Monoclinic La2Ir2RuNi from first principles

La2Ir2RuNi was built from La2Ru3Ni (R-3m; itself a constructed crystal) by replacing 66.7% of the Ru by Ir in an ordered pattern.

VASP relaxed the cell in r2SCAN, with PBE PAW potentials (Ni, Ru_pv, La, Ir), a 450 eV cutoff, Gaussian smearing of 0.1 eV. A copy was also relaxed with PBEsol (VASP) and the machine-learned potential SevenNet-l3i5.

Computing times, on virtual CPUs of a shared Intel Xeon server
Method | k-points | One run
r2SCAN (VASP) | 9×9×9 | 3.9 min on 16 CPUs
PBEsol (VASP) | 9×9×9 | 2.4 min on 8 CPUs
SevenNet-l3i5 | n/a | under 1 s on 1 CPU
One run is the wall time to compute the 6-atom cell from scratch, at fixed geometry with those k-points, plus any analysis of its bands, orbitals and charges, which differs between methods.

The properties listed below are for a state with no moment on Ni. The density of states is a broadened average over interpolated bands, and can be 20% or more from the value at the Fermi level itself. A review of the runs doubts the density of states, as the average over energy may be far from the value at the Fermi level itself, and can even change the other way.

The crystal is monoclinic (C2/m). Its primitive cell in JSON:
{"lattice_angstrom": [[2.7336, 1.5783, 4.2928], [-2.6931, 1.612, 4.2573], [0.0495, -3.1382, 4.2573]], "species": ["Ni", "Ir", "Ir", "Ru", "La", "La"], "fractional": [[0.0, 0.0, 0.0], [0.0, 0.0, 0.5], [0.0, 0.5, 0.0], [0.5, 0.0, 0.0], [0.3781, 0.3735, 0.3735], [0.6219, 0.6265, 0.6265]]}

At 0 K, SevenNet-l3i5 finds no imaginary vibration in a supercell of 48 atoms. Its r2SCAN energy of mixing from La2Ru3Ni and La2Ir3Ni in the R-3m structure is +6 meV/atom.

Property | Method and value
Formation energy (eV/atom) | r2SCAN gives −0.542, PBEsol gives −0.480, SevenNet-l3i5 gives −0.500
Volume per atom (Å³) | r2SCAN gives 18.27, PBEsol gives 17.76, SevenNet-l3i5 gives 18.75
Bulk modulus (GPa) | SevenNet-l3i5 gives 142
Density of states within 0.4 eV of E_F (states/eV per atom) | r2SCAN gives 0.79, PBEsol gives 0.83

It has no band gap in r2SCAN, and the states at the Fermi level are mainly Ir d and Ru d.